Relaxed structures: amorphous C95H5 at 2.745 g/cm³

A learned potential made each cell by melting and quenching, and DFT then relaxed it at 0 K.

A cell of the glass, at a fixed density (C100H6), relaxed in r2SCAN+rVV10:
106
Lattice="9.0051 0 0 0 9.0051 0 0 0 9.0051" pbc="T T T"
C 1.595 3.676 0.006
C 0.318 4.335 0.352
C 5.984 5.188 0.379
C 3.132 6.579 0.51
C 6.118 7.571 0.543
C 3.877 3.3 0.598
C 6.933 6.335 0.704
C 4.829 0.539 0.909
C 6.795 1.794 0.943
C 2.535 3.344 0.973
H 3.874 7.189 1.024
C 3.348 0.402 1.131
C 0.259 1.157 1.102
C 1.088 7.775 1.181
C 6.062 4.197 1.253
C 8.563 3.799 1.371
C 5.451 1.769 1.509
C 4.953 3.271 1.538
C 5.592 8.311 1.538
C 7.908 1.466 1.8
C 2.422 5.89 1.798
C 8.995 2.476 1.854
C 1.034 0.092 1.986
C 1.298 6.628 1.99
C 7.26 4.275 2.115
C 2.547 0.412 2.269
C 7.181 5.916 2.265
C 2.148 3.348 2.42
C 5.514 7.681 2.822
C 0.959 2.68 2.92
C 5.898 6.307 2.938
C 5.17 1.79 2.98
C 4.606 3.28 3.034
C 2.416 4.901 2.967
C 7.417 1.013 3.102
C 0.528 6.216 3.121
C 8.17 6.486 3.251
C 3.201 3.671 3.395
C 0.393 8.837 3.361
C 6.922 3.507 3.464
C 3.066 0.457 3.619
C 8.033 0.037 3.718
C 6.478 1.968 3.67
C 4.506 0.729 3.809
C 1.268 5.307 3.9
C 5.376 5.506 3.926
C 4.893 8.301 3.882
C 5.607 4.024 3.985
H 7.73 3.701 4.139
C 0.689 2.492 4.221
H 8.768 2.047 4.532
C 7.753 6.89 4.602
C 1.035 8.647 4.576
C 2.418 8.841 4.69
H 3.134 2.204 4.784
C 2.909 3.262 4.836
C 4.556 6.097 4.875
C 4.321 7.464 4.874
C 5.718 1.804 5.019
C 0.701 4.566 4.979
C 7.738 8.38 5.006
C 1.421 3.216 5.261
C 5.361 3.285 5.364
C 8.384 4.753 5.567
C 7.624 5.952 5.61
C 3.159 7.983 5.593
C 0.11 8.362 5.658
C 3.942 3.772 5.837
H 3.433 1.358 6.041
C 6.68 8.746 6.02
C 5.951 0.888 6.114
C 4.253 5.277 6.062
C 7.775 3.74 6.376
C 6.252 3.717 6.605
C 6.619 6.251 6.607
C 2.661 7.256 6.622
C 1.093 2.75 6.745
C 5.635 5.168 6.911
C 8.608 2.859 6.978
C 3.249 5.937 6.977
C 0.239 7.941 6.956
C 3.646 1.659 7.062
C 6.668 7.699 7.111
C 3.5 3.187 7.197
C 2.024 5.119 7.234
C 5.132 1.322 7.337
C 1.465 7.353 7.522
C 1.348 1.45 7.633
C 2.054 3.688 7.571
C 1.065 5.924 7.691
C 2.599 0.954 7.843
C 5.773 2.732 7.808
C 8.072 7.722 7.851
C 8.199 2.09 8.079
C 4.477 3.519 8.3
C 4.993 5.12 8.321
C 5.818 8.112 8.262
C 5.194 0.307 8.426
C 3.841 5.981 8.356
H 8.036 8.607 8.505
C 0.275 1.386 8.62
C 0.04 5.542 8.576
C 6.928 2.26 8.677
C 8.08 6.483 8.759
C 2.745 0.005 8.912
C 2.015 7.737 9.001

A cell of the glass, at a fixed density (C98H4), relaxed in r2SCAN+rVV10:
102
Lattice="8.9399 0 0 0 8.9399 0 0 0 8.9399" pbc="T T T"
C 4.644 1.211 0.106
C 0.523 4.564 0.251
C 3.503 1.949 0.39
C 2.286 1.291 0.458
C 3.668 3.349 0.494
C 8.688 5.86 0.495
C 1.033 1.892 0.578
C 5.123 5.221 0.669
C 1.268 7.929 0.718
C 8.937 1.027 0.887
C 3.578 5.69 0.925
C 0.54 3.224 1.02
C 2.897 4.336 0.988
C 0.014 8.63 1.08
C 1.511 4.258 1.443
C 7.937 1.624 1.694
C 7.764 8.334 1.826
C 8.316 2.932 1.89
C 8.115 5.911 1.965
C 2.033 7.595 2.022
C 5.694 5.28 2.133
C 3.285 6.623 2.123
C 7.182 7.114 2.121
C 7.093 4.853 2.228
C 5.806 6.818 2.232
C 7.227 0.599 2.313
C 4.528 7.438 2.258
C 4.042 8.714 2.556
C 2.652 8.85 2.602
C 7.496 3.681 2.759
C 1.193 4.529 2.903
C 4.893 0.757 2.958
C 0.287 5.75 3.08
C 1.249 6.973 3.152
C 4.717 2.04 3.265
C 3.49 2.777 3.337
C 4.844 4.847 3.297
C 6.286 0.582 3.427
C 1.879 0.873 3.351
C 3.633 4.145 3.43
C 2.17 2.224 3.505
C 2.582 6.331 3.637
C 2.406 4.877 3.803
C 1.013 3.177 3.891
C 0.747 0.339 4.045
C 7.215 3.013 4.039
C 0.476 7.941 3.975
C 6.071 1.95 4.063
H 6.426 8.65 4.056
C 8.661 2.458 4.359
C 5.224 5.68 4.45
C 8.812 5.891 4.563
C 3.261 7.057 4.694
C 8.779 1.145 4.823
C 8.418 7.301 4.762
C 4.669 6.867 4.864
C 1.661 4.247 4.993
C 6.332 3.625 5.099
C 6.142 5.047 5.299
C 5.637 2.469 5.405
C 0.636 5.219 5.472
C 7.678 7.984 5.728
C 2.857 7.83 5.753
C 7.953 0.475 5.868
C 5.187 7.699 5.88
C 2.436 3.507 6.001
H 0.795 8.027 5.967
C 4.481 2.228 6.188
C 4.074 8.579 6.181
C 6.682 5.733 6.306
C 3.735 1.037 6.37
C 6.543 7.229 6.449
C 3.8 3.509 6.49
H 3.448 6.148 6.504
C 1.708 2.459 6.62
C 1.621 7.863 6.62
C 2.361 1.245 6.787
C 0.75 5.46 6.904
C 7.582 1.226 7.017
C 8.065 2.637 7.248
C 0.451 3.017 7.155
C 1.649 0.149 7.455
C 4.135 4.424 7.466
C 3.644 5.755 7.474
C 1.057 6.732 7.491
C 7 5.107 7.585
H 0.623 0.446 7.651
C 0.744 4.368 7.725
C 7.104 3.62 7.788
C 6.664 0.775 8.024
C 6.563 7.202 8.014
C 6.092 8.485 8.426
C 6.009 3.131 8.455
C 5.845 1.773 8.633
C 6.078 5.895 8.623
C 7.504 6.106 8.56
C 3.465 6.518 8.583
C 3.537 8.009 8.725
C 4.845 3.965 8.785
C 0.792 6.834 8.827
C 4.721 8.734 8.82
C 2.245 8.812 8.869

A cell of the glass, at a fixed density (C99H6), relaxed in r2SCAN+rVV10:
105
Lattice="8.9751 0 0 0 8.9751 0 0 0 8.9751" pbc="T T T"
C 7.516 2.621 0.184
C 8.065 5.375 0.522
H 6.527 2.503 0.607
C 0.975 2.585 0.648
C 2.816 5.86 0.625
C 4.002 0.39 0.728
C 1.668 0.022 0.776
C 5.377 0.207 0.799
C 3.679 6.967 0.836
C 3.112 8.286 0.783
H 6.017 1.058 0.872
C 3.408 1.626 1.007
C 0.597 5.438 1.01
C 8.592 2.318 1.104
C 2.866 4.547 1.144
C 1.973 1.499 1.202
C 5.102 6.809 1.193
C 5.843 7.994 1.274
C 1.406 4.035 1.364
C 8.17 8.257 1.372
C 4.009 3.881 1.709
C 5.82 5.665 1.654
C 7.263 5.464 1.789
C 4.1 2.474 1.876
C 0.532 8.666 1.858
C 5.26 4.422 2.067
C 7.018 8.19 2.162
C 8.495 2.009 2.444
C 0.774 6.141 2.378
C 6.201 3.676 2.791
C 1.013 7.565 2.775
C 0.419 0.904 2.906
C 1.888 1.409 2.878
C 4.86 1.795 2.907
C 1.148 3.807 2.929
C 7.469 4.426 2.981
C 8.604 3.276 3.228
C 2.867 0.328 3.301
C 2.422 7.971 3.276
C 4.285 0.535 3.407
C 6.034 2.419 3.351
C 1.269 5.248 3.379
C 2.072 2.763 3.512
C 6.592 8.56 3.477
C 3.233 6.944 3.716
C 5.135 8.42 3.708
C 2.621 5.666 3.966
C 4.579 7.141 4.024
C 0.363 7.825 4.111
C 8.866 0.245 4.228
C 3.423 4.556 4.339
C 6.962 1.962 4.447
C 3.025 3.185 4.429
C 7.507 5.084 4.404
C 7.343 0.421 4.466
C 5.326 6.048 4.554
C 8.248 2.881 4.749
C 4.706 4.8 4.847
C 1.358 5.781 4.871
C 6.718 6.099 4.95
C 0.682 7.028 5.131
H 6.355 2.06 5.318
C 8.13 4.278 5.326
H 1.502 0.452 5.564
C 0.444 0.677 5.554
H 1.161 2.64 5.588
C 0.212 2.147 5.748
C 3.811 2.768 5.697
C 4.973 3.721 5.736
C 1.331 4.975 6.047
C 7.155 8.952 6.124
C 4.341 1.515 6.319
C 6.966 6.458 6.443
C 8.906 4.812 6.539
C 6.33 7.798 6.474
C 0.305 7.338 6.554
C 8.637 8.73 6.553
C 2.589 4.725 6.736
C 2.911 3.298 6.801
C 5.759 3.332 6.834
C 5.016 7.534 6.77
C 3.443 0.537 6.878
C 5.586 1.841 6.913
C 3.744 8.145 6.882
C 3.393 5.842 7.028
C 8.321 6.282 7.029
C 6.723 1.074 7.102
C 4.812 6.123 7.074
C 2.801 7.167 7.106
C 8.811 2.402 7.191
C 6.048 5.557 7.211
C 2.278 0.975 7.475
C 2.167 2.416 7.506
C 8.838 3.804 7.622
C 6.474 4.263 7.59
C 1.474 7.426 7.702
C 7.86 1.525 7.944
C 8.706 0.115 8.031
C 0.957 2.865 8.141
H 1.474 5.327 8.143
C 1.3 8.948 8.247
C 7.663 4.042 8.524
C 8.039 6.583 8.527
C 1.501 6.102 8.9
C 8.124 7.908 8.92

A cell of the glass, at a fixed density (C100H6), relaxed in r2SCAN+rVV10:
106
Lattice="9.0051 0 0 0 9.0051 0 0 0 9.0051" pbc="T T T"
C 0.841 7.571 0.116
C 2.328 1.167 0.152
C 3.394 2.235 0.191
C 5.705 1.098 0.382
C 2.992 4.783 0.578
C 8.525 6.963 0.58
C 8.082 2.466 0.683
C 8.872 4.722 0.796
C 2.644 0.051 0.962
C 4.439 1.418 1.042
C 3.452 6.154 1.001
C 3.016 3.498 1.084
C 5.561 4.039 1.063
C 6.031 5.491 1.187
C 4.007 8.963 1.231
C 6.707 0.561 1.257
C 7.921 1.228 1.313
C 4.843 6.535 1.312
C 1.646 8.02 1.304
C 8.642 3.49 1.372
C 4.998 7.899 1.549
C 8.551 5.887 1.65
H 8.61 8.086 1.737
C 2.451 6.9 1.937
C 6.289 8.438 2.03
C 0.042 0.979 2.112
C 7.104 5.587 2.206
H 1.815 6.064 2.164
C 0.482 8.597 2.176
C 5.494 3.264 2.299
C 4.455 2.169 2.357
C 3.338 3.207 2.43
C 0.192 3.343 2.63
H 7.253 4.591 2.581
C 0.561 2.013 2.884
C 0.348 5.789 2.992
H 4.86 5.161 3.134
C 6.945 7.861 3.107
C 3.01 7.434 3.229
C 0.659 4.443 3.324
C 6.853 6.43 3.379
C 4.621 1.467 3.621
C 6.074 3.265 3.633
C 3.134 4.102 3.645
C 0.421 8.286 3.603
C 3.974 5.315 3.727
C 2.846 8.759 3.709
C 0.659 6.838 3.889
C 7.953 8.544 3.934
C 1.289 1.715 4.037
C 3.811 6.692 4.041
C 4.11 0.273 4.129
C 1.489 0.259 4.244
C 1.701 4.129 4.314
C 5.517 2.155 4.352
C 7.015 5.724 4.517
C 6.663 4.229 4.676
C 1.639 2.726 4.903
C 5.008 8.482 4.911
C 4.059 4.487 4.975
C 1.388 6.602 5.062
C 4.578 7.181 5.13
C 7.632 8.993 5.17
C 1.714 5.155 5.413
C 5.402 4.464 5.52
H 7.228 6.199 5.472
C 1.287 0.047 5.731
C 6.16 0.134 5.681
C 5.73 1.695 5.734
C 7.541 3.465 5.662
C 1.709 7.621 5.918
C 8.747 0.118 6.062
C 3.039 4.8 6.132
C 2.21 2.492 6.202
C 6.851 2.412 6.284
C 0.574 5.046 6.338
C 8.611 3.967 6.387
C 4.762 6.536 6.503
C 5.569 5.298 6.64
C 2.077 1.075 6.691
C 3.002 3.422 6.851
C 3.513 0.616 6.958
C 3.399 6.001 7.023
C 4.692 1.602 7.086
C 2.521 7.284 7.06
C 6.123 8.585 7.171
C 3.615 8.335 7.298
C 4.94 7.709 7.442
C 8.534 8.678 7.364
C 7.011 1.932 7.546
C 0.706 5.612 7.583
C 8.62 3.608 7.747
C 7.352 7.976 7.685
C 5.871 1.067 7.944
C 4.095 2.864 7.891
C 5.882 4.984 7.964
C 1.492 0.82 8.097
C 1.638 6.616 8.168
C 7.88 2.624 8.339
C 0.587 8.773 8.259
H 5.044 7.32 8.443
C 0.112 4.697 8.475
C 2.926 5.804 8.577
C 5.201 3.869 8.669
C 7.41 6.997 8.723
C 6.449 5.903 8.855
